Relaxed point defects in AgCuHgSnTe4 (I-4)

Each is one defect in a periodic cell, named by the atoms that it adds and removes. Nearby atoms may have rearranged, and its site needn't be the most stable one. Unless it was free, the lattice is the bulk crystal's, which may come from another functional.

One interstitial H atom (Ag6Cu6HHg6Sn6Te24, charge +1), loosely relaxed in HSE06:
49
Lattice="3.2039 -9.6116 -6.245 3.2039 9.6116 -6.245 9.6116 -3.2039 6.245" pbc="T T T"
Ag 6.408 -0.008 -12.457
Sn 9.596 -0.002 -9.358
Hg 6.4 3.17 -9.374
Hg 6.388 -3.209 -9.33
Te 7.959 -1.494 -7.673
Te 4.83 1.514 -7.67
Te 4.847 -4.903 -7.649
Cu 6.376 -0.006 -6.289
Cu 6.39 -6.394 -6.226
Ag 3.2 -3.184 -6.214
Ag 9.578 -3.207 -6.204
Cu 12.84 -0.017 -6.209
Ag 3.187 3.197 -6.187
Cu 6.401 6.417 -6.219
H 8.695 2.514 -5.287
Te 4.912 -7.966 -4.788
Te 7.895 -4.876 -4.767
Te 14.312 -4.871 -4.784
Te 11.362 -1.606 -4.8
Te 4.92 -1.536 -4.774
Te 4.904 4.864 -4.787
Te 7.731 1.341 -4.522
Hg 9.655 -6.401 -3.104
Sn 6.424 -3.194 -3.119
Sn 12.84 -3.24 -3.091
Hg 3.181 -0.009 -3.09
Hg 9.588 6.455 -3.067
Sn 6.315 3.296 -3.004
Hg 9.873 -0.199 -2.908
Te 8.109 -8.174 -1.451
Te 4.716 -4.664 -1.467
Te 11.18 -11.102 -1.408
Te 11.16 -4.68 -1.407
Te 1.649 -1.718 -1.408
Te 8.034 -1.705 -1.383
Te 4.729 1.709 -1.391
Te 11.188 1.748 -1.384
Te 8.064 4.714 -1.391
Ag 6.731 -6.116 -0.364
Cu 9.604 -3.191 0.023
Cu 9.598 3.209 0.032
Ag 6.389 0.019 0.065
Te 11.106 -8.06 1.456
Te 8.133 -4.719 1.527
Te 4.682 -1.656 1.468
Te 11.093 -1.656 1.482
Te 8.132 1.641 1.472
Sn 9.637 -6.417 3.138
Sn 9.621 0.002 3.158

One interstitial H atom (Ag6Cu6HHg6Sn6Te24, atomic moments summing to 0.7 μB), relaxed in HSE06:
49
Lattice="3.2039 -9.6116 -6.245 3.2039 9.6116 -6.245 9.6116 -3.2039 6.245" pbc="T T T"
Ag 6.41 -0.001 -12.464
Sn 9.596 -0.021 -9.371
Hg 6.379 3.16 -9.361
Hg 6.409 -3.217 -9.342
Te 7.972 -1.517 -7.683
Te 4.855 -4.895 -7.64
Te 4.829 1.51 -7.641
Cu 6.384 -0.038 -6.304
Cu 6.389 -6.406 -6.226
Ag 3.198 -3.186 -6.214
Ag 9.578 -3.185 -6.165
Cu 12.839 -0.013 -6.221
Ag 3.182 3.207 -6.18
H 8.752 2.399 -5.278
Te 4.902 -7.96 -4.77
Te 7.882 -4.873 -4.764
Te 14.339 -4.864 -4.758
Te 11.371 -1.581 -4.774
Te 4.915 -1.538 -4.765
Te 4.834 4.945 -4.839
Te 7.807 1.197 -4.556
Hg 9.659 -6.4 -3.117
Sn 6.413 -3.194 -3.109
Sn 12.848 -3.234 -3.093
Hg 3.201 0.045 -3.062
Sn 12.816 3.195 -3.106
Sn 6.354 3.307 -3.057
Hg 9.552 6.424 -3.031
Hg 9.836 -0.156 -2.945
Te 8.104 -8.173 -1.466
Te 4.697 -4.658 -1.46
Te 11.184 -11.095 -1.424
Te 11.158 -4.682 -1.41
Te 1.64 -1.694 -1.448
Te 8.04 -1.718 -1.385
Te 4.724 1.701 -1.37
Te 11.165 1.744 -1.384
Te 8.09 4.769 -1.313
Ag 6.719 -6.119 -0.371
Cu 3.176 -3.167 0.01
Cu 9.601 -3.203 0.026
Cu 9.611 3.227 0.046
Ag 6.394 0.017 0.051
Te 11.1 -8.059 1.463
Te 8.111 -4.715 1.523
Te 4.694 -1.664 1.463
Te 11.084 -1.649 1.476
Te 8.139 1.645 1.462
Sn 9.629 0.014 3.162

One interstitial H atom (Ag6Cu6HHg6Sn6Te24, charge -1), loosely relaxed in HSE06:
49
Lattice="3.2039 -9.6116 -6.245 3.2039 9.6116 -6.245 9.6116 -3.2039 6.245" pbc="T T T"
Hg 6.443 -3.193 -9.377
Te 4.913 1.526 -7.751
Te 4.91 -4.871 -7.665
Te 7.995 -1.466 -7.695
Ag 9.644 -3.207 -6.259
Ag 3.26 -3.118 -6.252
Cu 6.434 0.038 -6.283
Cu 6.438 -6.389 -6.236
Ag 3.319 3.111 -6.139
Te 11.378 -1.538 -4.852
Te 7.91 1.63 -4.861
Te 4.951 -7.951 -4.795
Te 7.922 -4.833 -4.769
Te 14.331 -4.841 -4.817
Te 4.97 -1.496 -4.788
Te 4.977 4.868 -4.795
Hg 3.168 -6.298 -3.256
Hg 9.553 -0.04 -3.285
Sn 6.456 -9.586 -3.121
Sn 6.397 -3.197 -3.115
Sn 12.844 -3.18 -3.137
Sn 6.471 3.236 -3.094
Hg 9.555 -6.36 -2.969
Hg 3.275 -0.037 -2.984
Sn 12.66 3.055 -2.94
Te 4.731 -4.677 -1.47
Te 1.683 -1.714 -1.462
Te 8.032 -1.676 -1.484
Te 8.143 4.749 -1.465
Te 11.205 -11.083 -1.422
Te 11.192 -4.607 -1.413
Te 4.846 1.758 -1.398
Te 8.009 -8.094 -1.349
Te 10.738 1.241 -1.044
H 9.733 0.189 -0.181
Cu 9.67 -9.557 -0.016
Cu 3.223 -3.158 -0.01
Cu 9.64 -3.08 -0.027
Ag 0.067 -0.004 -0.023
Ag 6.439 -6.238 0.057
Ag 6.462 0.028 0.082
Cu 9.536 3.239 0.09
Te 11.112 -7.942 1.391
Te 8.273 -4.72 1.423
Te 4.736 -1.65 1.477
Te 11.16 -1.692 1.573
Te 8.056 1.72 1.615
Hg 6.577 -3.215 3.042
Sn 9.656 0.026 3.168

One interstitial H atom (Ag6Cu6HHg6Sn6Te24, charge -3), loosely relaxed in HSE06:
49
Lattice="3.2039 -9.6116 -6.245 3.2039 9.6116 -6.245 9.6116 -3.2039 6.245" pbc="T T T"
Hg 6.375 -3.272 -9.417
Te 4.903 1.494 -7.799
Te 7.965 -1.496 -7.738
Te 4.942 -4.862 -7.62
Ag 9.663 -3.184 -6.269
Cu 6.449 0.045 -6.29
Cu 6.486 -6.369 -6.21
Ag 3.315 -3.105 -6.214
Ag 3.335 3.087 -6.164
Te 14.392 -4.864 -4.869
Te 7.947 1.603 -4.852
Te 4.97 -7.932 -4.792
Te 11.361 -1.488 -4.843
Te 4.957 -1.42 -4.759
Te 4.945 4.901 -4.845
Te 8.006 -4.85 -4.742
Hg 3.152 -6.318 -3.227
Sn 6.407 -3.193 -3.179
Sn 12.822 -3.234 -3.201
Hg 9.517 -0.088 -3.242
Sn 6.441 -9.589 -3.103
Sn 6.418 3.212 -3.141
Hg 9.552 -6.34 -2.9
Hg 3.277 -0.029 -2.927
Sn 12.641 3.028 -2.94
Te 4.727 -4.665 -1.482
Te 1.657 -1.725 -1.456
Te 8.114 4.747 -1.523
Te 11.197 -11.06 -1.436
Te 11.213 -4.629 -1.387
Te 8.008 -1.716 -1.431
Te 4.844 1.735 -1.373
Te 7.987 -8.089 -1.321
Te 10.696 1.22 -0.991
Ag 0.065 0.049 -0.056
H 9.703 0.175 -0.119
Cu 9.678 -9.549 -0.025
Cu 3.229 -3.147 -0.025
Cu 9.671 -3.101 -0.006
Ag 6.421 -6.214 0.072
Ag 6.482 0.035 0.136
Cu 9.51 3.285 0.08
Te 11.127 -7.932 1.391
Te 8.271 -4.717 1.443
Te 11.314 -1.821 1.528
Te 4.727 -1.647 1.494
Te 7.936 1.883 1.577
Sn 9.687 0.056 3.013
Hg 6.59 -3.204 3.105

One interstitial H atom (Ag6Cu6HHg6Sn6Te24, charge -2, atomic moments summing to 0.6 μB), loosely relaxed in HSE06:
49
Lattice="3.2039 -9.6116 -6.245 3.2039 9.6116 -6.245 9.6116 -3.2039 6.245" pbc="T T T"
Hg 6.407 -3.237 -9.397
Te 4.908 1.51 -7.77
Te 7.981 -1.483 -7.72
Te 4.92 -4.866 -7.642
Ag 9.654 -3.192 -6.264
Cu 6.447 0.041 -6.288
Cu 6.451 -6.377 -6.223
Ag 3.279 -3.111 -6.235
Ag 3.328 3.105 -6.15
Te 7.932 1.617 -4.856
Te 4.962 -7.942 -4.787
Te 14.359 -4.853 -4.841
Te 7.956 -4.833 -4.76
Te 4.97 -1.466 -4.779
Te 11.376 -1.516 -4.848
Te 4.967 4.879 -4.814
Hg 9.539 -0.066 -3.266
Hg 3.158 -6.308 -3.239
Sn 12.835 -3.208 -3.163
Sn 6.454 -9.587 -3.109
Sn 6.403 -3.194 -3.139
Sn 6.445 3.218 -3.112
Hg 9.549 -6.351 -2.958
Hg 3.276 -0.038 -2.982
Sn 12.652 3.05 -2.936
Te 4.729 -4.671 -1.474
Te 1.679 -1.718 -1.459
Te 8.022 -1.692 -1.455
Te 8.126 4.747 -1.491
Te 11.196 -11.082 -1.418
Te 11.198 -4.622 -1.405
Te 4.831 1.748 -1.39
Te 8.002 -8.087 -1.333
Te 10.722 1.237 -1.023
H 9.72 0.191 -0.153
Cu 9.675 -9.551 -0.02
Cu 3.227 -3.153 -0.014
Cu 9.657 -3.09 -0.019
Ag 0.074 0.019 -0.036
Ag 6.435 -6.223 0.064
Ag 6.465 0.04 0.103
Cu 9.522 3.259 0.088
Te 11.116 -7.938 1.396
Te 8.272 -4.714 1.436
Te 11.236 -1.752 1.545
Te 4.736 -1.648 1.485
Te 7.999 1.795 1.596
Hg 6.58 -3.209 3.078
Sn 9.665 0.031 3.102
